Relaxed structures from a DFT study of the reaction B-O + HF → B-F + H-O of one molecule with one B-O bond in borosilicate glass with four B to 15 Si (modelled as Si30B8O72)

They can include metastable forms, forms that only their symmetry keeps from distorting, and reference structures, such as a clean host or a free molecule. Many lattices were held, and may come from another functional. Learned potentials proposed many of the starting structures, and made any amorphous part.

A cell of the film after the reaction (8 B, 1 F, 1 H, 72 O and 30 Si atoms), relaxed in r2SCAN+rVV10:
112
Lattice="11.3768 0.2237 0.1267 0.2234 11.6565 -0.1698 0.1243 -0.1699 11.7415" pbc="T T T"
O 6.664 11.653 -0.077
O 5.389 6.781 -0.012
O 10.644 2.815 0.128
Si 9.331 6.745 0.438
O 10.203 5.391 0.479
Si 6.49 5.71 0.498
Si 11.304 4.219 0.621
O 5.514 2.417 0.665
O 10.621 10.92 0.798
O 3.473 4.119 0.896
F 2.59 10.786 0.947
O 7.84 6.431 0.98
Si 6.344 1.129 1.217
O 9.968 7.854 1.421
Si 4.833 3.598 1.573
O 7.799 1.624 1.7
O 5.871 4.828 1.71
O 0.416 3.782 2.028
B 2.236 11.566 1.983
Si 10.875 11.143 2.376
O 5.521 0.508 2.484
O 0.984 11.501 2.49
O 2.872 0.879 2.561
Si 9.788 8.427 2.921
O 4.496 2.897 2.993
O 9.526 3.14 3.043
Si 8.622 1.803 3.08
O 10.736 9.712 3.109
O 9.571 0.499 3.212
Si 4.296 1.288 3.192
O 8.239 8.893 3.172
Si 11.01 3.598 3.511
H 4.242 9.758 3.478
O 3.282 9.819 3.599
O 10.169 7.284 3.988
O 0.339 2.168 4.189
O 7.585 2.002 4.324
O 6.849 6.952 4.288
O 6.902 4.311 4.521
O 10.947 4.854 4.506
Si 7.358 8.484 4.46
O 6.077 9.457 4.695
O 4.31 1.003 4.777
B 2.894 9.842 4.914
B 7.058 3.051 5.035
Si 10.222 6.148 5.127
O 1.57 9.757 5.185
Si 7.172 5.719 5.293
B 3.33 1.603 5.524
Si 0.601 1.47 5.618
O 2.143 0.964 5.67
O 8.752 5.723 5.651
O 8.291 8.542 5.786
O 3.791 9.92 5.949
O 11.117 0.345 6.001
O 3.499 2.877 5.993
Si 5.37 9.731 6.155
Si 0.497 10.326 6.238
O 6.678 2.86 6.341
O 11.071 6.667 6.394
O 10.676 9.481 6.415
O 6.297 5.931 6.643
O 0.32 2.566 6.77
O 6.001 11.05 6.836
Si 9.178 9.235 6.935
O 3.739 6.703 7.118
O 5.656 8.459 7.12
O 8.593 10.699 7.247
O 9.098 2.933 7.27
B 3.903 3.177 7.255
B 3.077 5.553 7.449
Si 5.323 6.915 7.488
O 1.74 5.502 7.611
Si 7.548 2.67 7.678
O 3.841 4.445 7.702
Si 0.2 5.926 7.716
O 1.083 10.492 7.734
Si 10.548 3.255 7.923
Si 7.241 11.31 7.85
O 4.355 2.169 8.068
O 10.709 4.833 8.245
O 7.295 1.206 8.279
O 9.1 8.31 8.265
O 7.116 3.715 8.838
O 2.354 0.73 8.933
O 11.376 7.303 8.969
Si 1.907 10.945 9.036
O 5.479 6.674 9.081
O 6.904 10.583 9.248
O 10.693 2.413 9.287
Si 3.668 1.547 9.39
O 3.078 9.9 9.365
Si 10.067 8.086 9.55
O 4.735 0.587 10.104
B 7.496 3.708 10.149
B 3.858 9.199 10.226
O 10.392 9.524 10.21
O 0.931 11.049 10.32
O 3.201 2.718 10.373
O 3.574 5.33 10.407
Si 4.557 6.614 10.423
O 3.567 7.889 10.447
Si 5.883 11.015 10.416
Si 9.867 2.092 10.639
O 8.441 2.841 10.626
O 9.625 0.496 10.731
O 9.371 7.149 10.669
O 4.976 9.739 10.805
Si 10.815 10.9 10.94
O 6.895 4.588 10.975
Si 2.922 4.074 11.175
O 1.328 4.254 11.345

A cell of the film after the gas was taken out (8 B, 72 O and 30 Si atoms), relaxed in r2SCAN+rVV10:
110
Lattice="11.3768 0.2237 0.1267 0.2234 11.6565 -0.1698 0.1243 -0.1699 11.7415" pbc="T T T"
O 10.702 2.856 0.18
Si 9.343 6.777 0.45
O 10.197 5.412 0.502
Si 6.539 5.739 0.487
O 5.615 2.466 0.659
Si 11.331 4.275 0.665
O 10.683 10.905 0.847
O 3.518 4.124 0.857
O 7.856 6.489 1.015
Si 6.424 1.164 1.21
O 10.014 7.889 1.408
Si 4.875 3.623 1.55
O 7.897 1.604 1.698
O 5.885 4.875 1.692
O 0.447 3.862 2.075
Si 10.948 11.118 2.425
O 5.603 0.559 2.48
O 2.936 0.823 2.545
O 1.083 11.401 2.488
B 2.396 11.423 2.811
Si 9.814 8.414 2.922
O 4.506 2.911 2.954
Si 8.694 1.796 3.093
O 9.583 3.144 3.064
O 9.668 0.51 3.248
Si 4.359 1.301 3.185
O 8.271 8.88 3.167
O 10.767 9.688 3.155
Si 11.055 3.619 3.547
O 3.035 10.469 3.572
O 10.175 7.226 3.948
O 0.402 2.178 4.204
O 6.83 6.95 4.248
O 7.642 2.003 4.325
Si 7.378 8.469 4.446
O 6.866 4.292 4.464
O 10.97 4.838 4.587
O 6.169 9.507 4.686
O 4.359 1.081 4.784
B 2.753 10.025 4.836
B 7.092 3.057 5.015
Si 10.187 6.136 5.132
Si 7.133 5.702 5.24
O 1.473 9.787 5.222
B 3.37 1.667 5.52
O 8.713 5.67 5.607
O 2.186 1.003 5.687
Si 0.64 1.526 5.663
O 3.745 9.792 5.736
O 8.33 8.431 5.769
O 3.507 2.949 5.976
O 11.13 0.425 6.075
Si 5.309 9.723 6.053
O 6.752 2.906 6.335
Si 0.436 10.375 6.296
O 10.98 6.715 6.411
O 10.591 9.571 6.477
O 6.244 5.916 6.583
O 0.366 2.641 6.794
O 5.794 11.066 6.823
Si 9.094 9.229 6.938
O 5.611 8.459 7.034
O 3.696 6.71 7.085
O 8.378 10.649 7.141
B 3.866 3.22 7.26
O 9.143 2.848 7.355
B 3.022 5.58 7.443
Si 5.287 6.921 7.424
O 1.683 5.545 7.587
Si 7.567 2.646 7.693
O 3.768 4.47 7.743
Si 11.521 6.188 7.842
O 1.054 10.503 7.781
Si 7.073 11.302 7.797
Si 10.583 3.275 7.966
O 4.307 2.189 8.051
O 7.201 1.182 8.235
O 10.663 4.865 8.252
O 9.046 8.366 8.308
O 7.142 3.69 8.861
O 2.336 0.733 8.956
O 5.473 6.69 9.018
O 11.341 7.343 8.965
Si 1.945 10.923 9.047
O 6.77 10.589 9.213
O 10.818 2.468 9.339
O 3.165 9.897 9.261
Si 3.633 1.591 9.392
Si 10.041 8.123 9.567
O 4.713 0.679 10.147
B 7.571 3.697 10.159
B 3.891 9.24 10.209
O 10.397 9.543 10.246
O 3.13 2.779 10.33
O 3.58 5.377 10.397
Si 4.588 6.638 10.382
O 3.623 7.93 10.434
O 1.052 10.929 10.399
Si 5.848 11.085 10.435
O 8.516 2.809 10.601
Si 9.968 2.115 10.671
O 9.361 7.168 10.678
O 9.775 0.514 10.754
O 4.904 9.853 10.899
O 7.031 4.602 10.998
Si 10.899 10.884 10.992
Si 2.923 4.125 11.167
O 1.342 4.347 11.391
O 6.829 11.536 11.631
O 5.574 6.622 11.662

A cell of the film with the gas or its products, at a minimum along the reaction's path (8 B, 1 F, 1 H, 72 O and 30 Si atoms), relaxed in r2SCAN+rVV10:
112
Lattice="11.5515 0.1572 -0.0974 0.1577 11.8172 0.1142 -0.0971 0.1138 11.9483" pbc="T T T"
O 3.396 4.355 0.19
B 3.435 5.718 0.211
Si 1.004 6.833 0.311
Si 0.103 3.899 0.357
O 7.468 10.205 0.398
B 1.665 10.459 0.366
Si 8.804 11.095 0.404
O 0.35 10.747 0.563
O 6.925 4.689 0.663
O 8.3 0.773 0.849
O 2.48 6.441 0.875
O 5.001 9.606 0.961
O 2.371 9.743 1.292
O 0.151 7.556 1.485
O 9.836 10.418 1.459
B 11.165 10.693 1.596
Si 3.81 10.034 1.947
O 0.223 3.846 1.97
Si 6.788 4.217 2.201
O 3.903 11.64 2.212
Si 7.71 1.23 2.292
O 7.591 2.828 2.411
O 6.219 0.629 2.464
O 5.219 4.13 2.6
O 9.755 6.664 2.864
Si 11.262 7.256 2.89
O 0.193 10.648 2.918
Si 4.762 0.536 3.141
O 7.5 5.322 3.113
O 2.589 4.046 3.168
Si 1.009 4.351 3.302
O 8.71 0.636 3.41
O 3.99 9.272 3.369
O 4.145 1.951 3.549
O 0.747 5.949 3.481
Si 4.069 3.559 3.589
Si 8.847 5.766 3.851
O 11.267 8.49 3.922
Si 11.289 10.08 4.2
O 9.707 4.476 4.316
O 0.406 3.627 4.634
O 5.037 11.388 4.55
O 9.857 10.63 4.707
B 9.08 11.759 4.677
Si 4.448 9.893 4.806
O 4.348 4.032 5.095
B 10.753 4.095 5.121
O 8.4 6.602 5.161
O 0.83 10.254 5.417
O 5.623 9.007 5.466
O 8.35 0.394 5.717
O 3.151 9.986 5.765
B 2.019 10.762 5.811
O 1.902 0.234 6.161
O 6.288 5.331 6.214
O 10.597 4.024 6.473
Si 5.166 4.219 6.466
Si 7.595 6.22 6.513
O 5.882 2.844 6.933
Si 6.383 8.987 6.899
O 7.537 10.096 7.009
O 4.335 0.709 7.108
O 7.116 7.59 7.19
Si 2.748 0.943 7.341
Si 8.164 11.551 7.27
O 2.455 2.534 7.394
O 8.567 5.408 7.504
O 4.088 4.635 7.601
O 1.478 4.958 7.615
Si 10.103 4.968 7.699
Si 5.566 1.513 7.79
O 11.034 6.311 7.783
O 6.89 0.632 7.885
B 0.841 6.101 8.007
O 5.212 9.183 7.994
Si 2.677 3.989 8.069
O 9.444 11.536 8.252
O 1.557 7.149 8.498
O 2.32 0.257 8.74
O 1.14 9.737 9.045
O 10.257 4.169 9.089
O 5.102 1.87 9.292
Si 4.9 8.576 9.449
O 5.459 7.032 9.492
Si 9.802 0.317 9.554
O 11.411 0.317 9.562
H 7.352 7.009 9.573
Si 1.752 8.331 9.568
O 2.656 3.897 9.677
Si 1.419 11.207 9.695
O 9.337 1.837 9.772
O 3.332 8.588 9.761
F 8.153 6.981 10.068
Si 9.44 3.37 10.23
O 7.937 3.909 10.346
O 5.558 4.839 10.315
B 5.096 6.105 10.432
O 5.768 9.429 10.485
Si 4.983 1.558 10.872
O 9.32 11.267 10.867
O 1.058 7.926 10.982
O 2.135 10.968 11.139
Si 2.652 3.329 11.184
Si 6.609 4.014 11.222
O 3.485 1.961 11.33
O 4.277 6.527 11.45
O 5.448 11.859 11.38
O 6.03 2.549 11.607
O 1.139 3.055 11.655
O 10.152 3.587 11.675
O 0.193 5.555 11.804
Si 5.866 10.351 11.787

A cell of the film with the gas or its products, at a minimum along the reaction's path (8 B, 1 F, 1 H, 72 O and 30 Si atoms), relaxed in r2SCAN+rVV10:
112
Lattice="11.5515 0.1572 -0.0974 0.1577 11.8172 0.1142 -0.0971 0.1138 11.9483" pbc="T T T"
O 3.399 4.354 0.21
B 3.444 5.719 0.224
Si 1.014 6.828 0.329
Si 0.12 3.893 0.368
O 7.438 10.169 0.425
B 1.629 10.48 0.392
Si 8.771 11.062 0.422
O 0.311 10.757 0.587
O 6.887 4.669 0.668
O 8.27 0.742 0.861
O 2.49 6.443 0.895
O 4.965 9.633 1.002
O 2.336 9.764 1.317
O 0.138 7.518 1.506
O 9.805 10.389 1.478
B 11.13 10.682 1.619
O 0.211 3.865 1.983
Si 3.77 10.053 1.984
Si 6.768 4.194 2.205
Si 7.683 1.214 2.299
O 3.859 11.657 2.265
O 7.589 2.815 2.405
O 6.18 0.644 2.472
O 5.202 4.089 2.604
O 9.744 6.614 2.885
Si 11.242 7.231 2.912
O 0.159 10.633 2.94
O 7.473 5.3 3.125
Si 4.74 0.536 3.182
O 2.576 4.029 3.173
Si 1.003 4.347 3.318
O 8.678 0.611 3.416
O 3.941 9.281 3.403
O 0.74 5.942 3.523
O 4.132 1.944 3.632
Si 4.054 3.553 3.613
Si 8.831 5.71 3.865
O 11.217 8.472 3.935
Si 11.258 10.061 4.22
O 9.685 4.4 4.295
O 0.4 3.612 4.645
O 5.045 11.371 4.575
O 9.836 10.628 4.736
B 9.062 11.76 4.695
Si 4.424 9.89 4.838
O 4.329 4.087 5.098
B 10.735 4.065 5.11
O 8.417 6.518 5.2
O 0.815 10.204 5.428
O 5.584 8.984 5.494
O 8.354 0.426 5.731
O 3.137 10.01 5.808
B 1.982 10.749 5.841
O 1.818 0.221 6.199
O 6.273 5.32 6.273
O 10.577 4.032 6.467
Si 5.13 4.223 6.484
Si 7.583 6.205 6.556
O 5.823 2.829 6.923
Si 6.383 8.988 6.91
O 7.53 10.108 6.965
O 4.265 0.705 7.097
O 7.136 7.602 7.174
Si 8.138 11.56 7.269
Si 2.683 0.948 7.355
O 2.394 2.542 7.39
O 4.04 4.629 7.611
O 8.552 5.406 7.574
Si 10.079 4.925 7.714
O 1.432 4.961 7.688
Si 5.508 1.495 7.775
O 10.988 6.305 7.832
O 6.832 0.617 7.864
O 5.241 9.203 8.031
Si 2.643 3.976 8.099
B 0.814 6.11 8.06
O 9.401 11.563 8.27
O 1.492 7.181 8.528
H 10.267 7.654 8.574
O 2.271 0.299 8.775
O 10.268 4.112 9.088
F 9.956 8.381 9.1
O 1.116 9.769 9.072
O 5.047 1.846 9.279
O 5.356 6.979 9.43
Si 4.885 8.54 9.452
Si 9.752 0.309 9.583
O 11.362 0.34 9.594
Si 1.728 8.366 9.595
O 2.648 3.857 9.702
O 3.31 8.616 9.744
Si 1.377 11.237 9.727
O 9.26 1.823 9.831
Si 9.433 3.357 10.255
O 5.533 4.808 10.311
O 7.965 3.994 10.371
B 5.066 6.081 10.402
O 5.74 9.335 10.547
Si 4.993 1.53 10.861
O 9.282 11.238 10.885
O 1.066 7.944 11.018
Si 2.669 3.313 11.22
Si 6.603 4.008 11.212
O 2.097 11.002 11.17
O 5.449 11.822 11.348
O 3.521 1.958 11.38
O 6.087 2.51 11.549
O 4.284 6.515 11.456
O 1.159 3.031 11.7
O 10.172 3.579 11.682
O 0.223 5.543 11.793
Si 5.838 10.316 11.804

A cell of the film after the reaction (8 B, 1 F, 1 H, 72 O and 30 Si atoms), relaxed in r2SCAN+rVV10:
112
Lattice="11.5515 0.1572 -0.0974 0.1577 11.8172 0.1142 -0.0971 0.1138 11.9483" pbc="T T T"
O 3.342 4.634 0.103
B 3.536 5.983 0.221
Si 0.97 6.896 0.217
Si 0.231 3.862 0.27
B 1.573 10.569 0.405
O 7.375 10.309 0.452
Si 8.731 11.166 0.462
O 0.268 10.881 0.622
O 2.5 6.745 0.72
O 7.331 4.341 0.761
O 4.889 9.697 0.909
O 8.314 0.829 0.982
O 11.63 7.759 1.284
O 2.269 9.827 1.319
O 9.767 10.405 1.452
B 11.076 10.741 1.634
O 0.352 3.735 1.883
Si 3.729 10.089 1.941
O 3.819 11.689 2.246
Si 6.913 4.102 2.283
O 6.15 0.636 2.435
Si 7.679 1.164 2.437
O 5.295 4.048 2.456
O 7.625 2.732 2.786
O 9.723 6.729 2.83
Si 11.255 7.264 2.788
O 11.624 10.831 2.875
O 2.681 4.127 3.131
Si 4.712 0.559 3.153
Si 1.08 4.347 3.199
O 7.503 5.308 3.163
O 0.748 5.934 3.288
O 3.943 9.31 3.354
O 8.604 0.386 3.496
Si 4.153 3.591 3.518
O 4.131 1.981 3.591
Si 8.857 5.822 3.844
O 11.358 8.441 3.882
Si 11.244 10.012 4.223
O 9.782 4.57 4.288
O 0.476 3.673 4.556
O 5.013 11.401 4.555
Si 4.379 9.925 4.801
O 9.775 10.402 4.778
B 8.959 11.502 4.752
O 4.563 4.131 4.976
B 10.847 4.188 5.061
O 8.406 6.66 5.166
O 5.527 9.012 5.487
O 0.747 10.247 5.454
O 3.077 10.042 5.746
B 1.926 10.783 5.838
O 8.335 11.918 5.889
O 1.762 0.245 6.224
O 6.708 4.902 6.247
Si 5.379 4.014 6.357
O 10.728 4.16 6.419
Si 7.692 6.139 6.523
O 5.854 2.504 6.691
Si 6.238 8.83 6.926
O 4.202 0.513 7.134
O 6.764 7.309 7.156
O 7.519 9.777 7.159
O 2.569 2.59 7.288
Si 8.053 11.293 7.35
Si 2.664 0.973 7.35
O 4.385 4.523 7.531
O 1.807 5.104 7.456
O 8.821 5.681 7.572
Si 5.482 1.311 7.715
Si 10.316 5.077 7.686
O 11.317 6.355 7.809
O 6.721 0.328 7.927
B 1.129 6.19 7.931
Si 2.898 4.032 7.971
O 5.068 9.074 8.019
O 9.341 11.418 8.307
O 1.803 7.271 8.419
O 2.181 0.465 8.805
H 5.791 6.684 8.784
O 10.443 4.18 9.015
O 1.222 9.832 8.995
O 5.055 1.88 9.162
Si 9.698 0.335 9.546
O 5.253 6.986 9.541
Si 4.818 8.606 9.537
O 11.297 0.283 9.58
O 9.296 1.892 9.609
O 2.811 3.976 9.57
Si 1.758 8.411 9.557
Si 1.358 11.293 9.716
O 3.297 8.668 10.001
Si 9.562 3.398 10.123
O 8.123 4.098 10.248
O 5.788 9.439 10.483
O 5.662 4.887 10.633
Si 5.096 1.621 10.761
O 0.874 7.945 10.835
O 9.189 11.396 10.911
B 5.619 6.261 10.969
Si 2.811 3.519 11.114
Si 6.848 3.976 11.221
O 2.042 11.066 11.173
O 6.366 2.431 11.333
F 6.844 6.81 11.296
O 5.38 11.889 11.266
O 3.736 2.228 11.376
O 1.305 3.107 11.522
O 10.307 3.498 11.562
O 0.246 5.551 11.804
O 4.584 6.715 11.82
Si 5.804 10.412 11.768

A cell of the film with the gas or its products, at a minimum along the reaction's path (8 B, 1 F, 1 H, 72 O and 30 Si atoms), relaxed in r2SCAN+rVV10:
112
Lattice="11.9836 0.0909 0.2505 0.0905 11.5842 0.0179 0.25 0.0179 11.8101" pbc="T T T"
Si 3.192 8.21 0.139
Si 0.616 1.614 0.231
Si 0.967 10.215 0.194
O 10.365 5.961 0.27
Si 10.053 10.134 0.299
O 10.989 1.816 0.427
O 6.61 8.022 0.518
O 8.866 2.773 0.591
O 1.075 0.145 0.716
H 12.018 6.438 0.711
O 2.221 9.368 0.695
F 0.748 6.778 0.906
O 11.5 9.763 0.95
B 10.023 2.373 1.209
O 1.233 2.735 1.195
Si 8.05 8.138 1.186
O 9.246 11.106 1.335
O 3.56 7.208 1.359
B 9.776 6.075 1.512
O 8.567 6.684 1.671
O 10.248 2.563 2.53
O 3.499 2.907 2.491
O 10.449 5.537 2.539
O 7.945 9.112 2.476
Si 1.882 2.996 2.637
Si 8.693 10.521 2.765
Si 3.624 7.407 2.963
O 5.842 3.936 3.071
O 1.457 4.492 3.094
O 3.344 8.954 3.321
O 5.439 1.334 3.408
Si 4.775 2.784 3.466
O 5.093 6.998 3.53
O 7.684 11.543 3.46
O 1.371 1.914 3.718
O 8.033 3.333 3.707
B 7.034 4.253 3.678
O 2.483 6.541 3.689
O 9.937 10.24 3.726
Si 9.605 3.038 3.935
B 10.635 5.515 3.893
B 2.088 5.288 4.012
O 0.298 11.158 3.995
O 5.366 10.41 4.141
Si 6.188 0.158 4.197
O 7.161 5.47 4.287
O 2.929 11.381 4.269
Si 3.813 10.035 4.405
Si 1.412 0.513 4.499
O 10.365 4.344 4.545
O 11.129 6.606 4.54
Si 5.911 6.399 4.79
O 9.839 1.799 4.918
Si 11.002 10.511 4.891
O 4.318 3.032 4.998
O 2.383 4.787 5.256
O 11.472 9.082 5.484
O 4.905 5.519 5.7
O 6.537 7.562 5.712
Si 10.764 7.646 5.719
O 9.16 7.844 5.693
O 6.453 0.486 5.773
Si 3.822 4.325 5.833
O 3.657 9.401 5.89
O 1.18 0.756 6.075
B 9.795 1.1 6.082
O 10.33 11.389 6.095
Si 7.803 8.206 6.475
O 7.597 9.804 6.526
O 11.287 7.079 7.134
Si 6.716 11.051 7.059
O 9.326 1.692 7.214
O 3.686 3.852 7.342
Si 3.85 9.841 7.44
Si 1.449 0.43 7.626
O 5.296 10.541 7.623
O 2.697 10.903 7.819
O 7.961 7.665 7.985
O 7.4 0.237 8.234
O 7.173 2.87 8.239
O 1.92 1.831 8.273
O 1.507 7.238 8.332
Si 8.22 1.625 8.38
O 3.762 8.546 8.39
Si 11.891 7.464 8.575
O 12.152 11.538 8.566
O 6.868 5.434 8.757
Si 3.69 4.341 8.868
O 3.714 5.944 8.881
O 11.484 8.986 8.952
Si 2.936 7.338 9.075
Si 6.594 3.941 9.315
Si 7.48 6.836 9.268
B 1.883 2.454 9.482
O 2.418 3.705 9.641
O 5.021 3.76 9.579
O 11.301 6.4 9.636
Si 11.828 10.399 9.661
O 8.925 1.788 9.841
O 6.352 7.702 10.034
O 9.94 4.199 10.288
O 8.729 6.555 10.261
O 1.155 10.174 10.372
O 1.324 1.804 10.521
Si 10.126 5.792 10.533
O 10.568 10.776 10.634
O 7.381 3.717 10.717
O 2.756 7.528 10.666
Si 8.874 3.083 10.826
B 6.035 8.205 11.26
O 4.849 8.857 11.434
O 9.402 8.804 11.981

A cell of the film with the gas or its products, at a minimum along the reaction's path (8 B, 1 F, 1 H, 72 O and 30 Si atoms), relaxed in r2SCAN+rVV10:
112
Lattice="11.9836 0.0909 0.2505 0.0905 11.5842 0.0179 0.25 0.0179 11.8101" pbc="T T T"
Si 0.639 1.626 0.21
Si 3.192 8.23 0.15
Si 0.954 10.22 0.192
O 10.264 5.854 0.26
Si 10.047 10.143 0.287
O 11.022 1.898 0.366
O 8.872 2.785 0.54
O 6.618 7.971 0.502
O 1.034 0.15 0.727
O 2.218 9.388 0.704
O 11.492 9.745 0.934
B 10.035 2.408 1.157
O 1.273 2.737 1.179
F 0.795 6.645 1.231
Si 8.051 8.152 1.18
O 9.261 11.132 1.325
O 3.562 7.226 1.372
B 9.787 6.066 1.509
H 0.934 5.851 1.723
O 8.623 6.752 1.737
O 7.9 9.165 2.437
O 10.247 2.563 2.488
O 10.452 5.502 2.542
Si 1.873 3.016 2.634
O 3.489 2.957 2.559
Si 8.684 10.547 2.745
O 1.441 4.564 2.991
Si 3.642 7.435 2.971
O 5.85 3.944 3.066
O 3.327 8.971 3.34
O 5.428 1.333 3.384
Si 4.795 2.793 3.488
O 5.114 7.029 3.52
O 7.68 11.566 3.457
O 1.332 1.966 3.727
O 8.044 3.344 3.691
B 7.043 4.261 3.675
O 2.514 6.547 3.71
O 9.922 10.239 3.707
Si 9.613 3.025 3.903
B 10.628 5.494 3.893
B 2.109 5.289 3.968
O 0.283 11.18 3.975
O 5.346 10.424 4.142
Si 6.179 0.166 4.187
O 2.91 11.423 4.231
O 7.158 5.471 4.3
Si 3.787 10.073 4.407
Si 1.387 0.542 4.484
O 10.381 4.314 4.543
O 11.121 6.585 4.545
Si 5.914 6.415 4.786
O 9.837 1.768 4.868
Si 10.994 10.51 4.865
O 4.409 3.02 5.045
O 2.403 4.681 5.15
O 11.477 9.078 5.441
O 4.872 5.553 5.676
O 6.534 7.572 5.713
Si 10.763 7.648 5.707
O 9.16 7.855 5.687
O 6.433 0.495 5.763
Si 3.839 4.32 5.818
O 3.604 9.467 5.901
B 9.785 1.089 6.047
O 1.168 0.766 6.062
O 10.325 11.379 6.08
Si 7.804 8.22 6.469
O 7.595 9.818 6.501
Si 6.707 11.054 7.044
O 11.289 7.101 7.128
O 9.305 1.696 7.165
O 3.634 3.913 7.333
Si 3.825 9.886 7.454
Si 1.433 0.478 7.621
O 5.297 10.531 7.62
O 2.719 10.996 7.843
O 7.95 7.686 7.981
O 7.389 0.243 8.216
O 1.847 1.912 8.239
O 7.16 2.877 8.198
Si 8.208 1.633 8.342
O 1.485 7.224 8.354
O 3.699 8.595 8.406
Si 11.87 7.476 8.583
O 12.152 11.56 8.564
O 6.851 5.443 8.72
Si 3.675 4.383 8.866
O 3.72 5.986 8.904
O 11.49 9.01 8.939
Si 2.909 7.364 9.096
Si 6.584 3.948 9.278
Si 7.46 6.841 9.252
B 1.885 2.489 9.47
O 5.009 3.77 9.541
O 2.408 3.743 9.642
O 11.254 6.429 9.637
Si 11.833 10.417 9.656
O 8.916 1.786 9.8
O 6.324 7.7 10.018
O 9.911 4.198 10.191
O 8.694 6.553 10.251
O 1.159 10.189 10.37
O 1.423 1.778 10.522
Si 10.092 5.78 10.522
O 10.576 10.8 10.63
O 7.366 3.711 10.68
O 2.731 7.546 10.692
Si 8.868 3.089 10.775
B 6.034 8.188 11.256
O 4.856 8.858 11.446
O 9.377 8.832 11.956

A cell of the film after the reaction (8 B, 1 F, 1 H, 72 O and 30 Si atoms), relaxed in r2SCAN+rVV10:
112
Lattice="11.9836 0.0909 0.2505 0.0905 11.5842 0.0179 0.25 0.0179 11.8101" pbc="T T T"
Si 0.603 1.648 0.218
Si 10.08 10.166 0.243
Si 0.991 10.262 0.172
O 10.509 6.022 0.254
H 11.404 6.384 0.296
O 10.986 1.911 0.429
O 6.554 8.2 0.423
O 8.8 2.697 0.629
O 1.035 0.178 0.736
O 2.252 9.416 0.684
O 11.532 9.74 0.864
Si 7.991 8.266 1.112
B 9.968 2.323 1.238
O 1.294 2.748 1.154
O 3.641 7.284 1.274
O 9.327 11.174 1.289
O 8.392 6.785 1.635
B 9.627 6.566 2.172
F 10.463 7.624 2.327
O 7.91 9.254 2.394
O 3.54 2.961 2.506
O 10.158 2.391 2.576
Si 1.918 3.004 2.608
Si 8.725 10.617 2.713
O 9.899 5.423 2.859
Si 3.692 7.432 2.89
O 1.446 4.502 3.02
O 5.909 3.914 3.11
O 3.432 8.972 3.279
O 7.713 11.643 3.411
O 5.407 1.343 3.498
Si 4.794 2.814 3.51
O 2.482 6.572 3.508
O 5.132 6.972 3.489
O 1.423 1.899 3.673
O 9.952 10.307 3.684
B 7.079 4.215 3.771
O 8.039 3.265 3.913
B 2.081 5.339 3.9
Si 9.598 2.857 4.015
O 0.373 11.131 3.968
B 10.556 5.3 4.059
O 5.442 10.409 4.145
Si 6.238 0.176 4.211
O 2.991 11.37 4.274
O 7.187 5.45 4.353
Si 3.887 10.029 4.393
Si 1.47 0.505 4.473
O 10.512 4.062 4.63
O 11.182 6.346 4.671
Si 5.941 6.417 4.784
Si 11.078 10.437 4.811
O 9.797 1.578 4.957
O 4.307 3.113 5.027
O 2.379 4.894 5.157
O 11.559 8.952 5.24
Si 10.815 7.576 5.647
O 9.214 7.831 5.59
O 4.895 5.601 5.713
O 6.585 7.598 5.675
O 6.529 0.448 5.793
Si 3.782 4.429 5.807
O 3.721 9.354 5.861
O 1.244 0.785 6.045
B 9.876 0.903 6.133
O 10.471 11.212 6.122
Si 7.887 8.184 6.436
O 7.699 9.782 6.567
O 11.3 7.163 7.121
Si 6.776 11.009 7.079
O 9.466 1.487 7.293
O 3.52 4.016 7.313
Si 3.898 9.793 7.415
Si 1.522 0.424 7.588
O 5.36 10.454 7.613
O 2.77 10.894 7.757
O 8.096 7.576 7.917
O 7.338 2.869 8.176
O 7.404 0.222 8.273
O 2.005 1.802 8.278
O 1.545 7.12 8.299
Si 8.305 1.567 8.401
O 3.745 8.509 8.379
O 12.224 11.513 8.506
Si 11.933 7.436 8.562
O 6.93 5.422 8.749
Si 3.715 4.34 8.867
O 11.606 8.954 9.018
O 3.78 5.937 9.056
Si 2.934 7.309 9.095
Si 6.669 3.905 9.239
Si 7.571 6.822 9.233
O 5.088 3.672 9.386
B 1.934 2.421 9.489
O 11.312 6.332 9.561
Si 11.909 10.415 9.641
O 2.5 3.653 9.689
O 8.963 1.757 9.878
O 6.446 7.752 9.927
O 8.779 6.545 10.28
O 9.938 4.182 10.383
O 1.241 10.26 10.352
O 1.301 1.788 10.498
Si 10.179 5.774 10.55
O 10.635 10.815 10.585
O 7.369 3.664 10.684
O 2.639 7.573 10.676
Si 8.864 3.05 10.866
B 6.045 8.283 11.114
O 4.814 8.879 11.204
Si 3.464 8.295 11.875
O 9.359 8.893 11.899
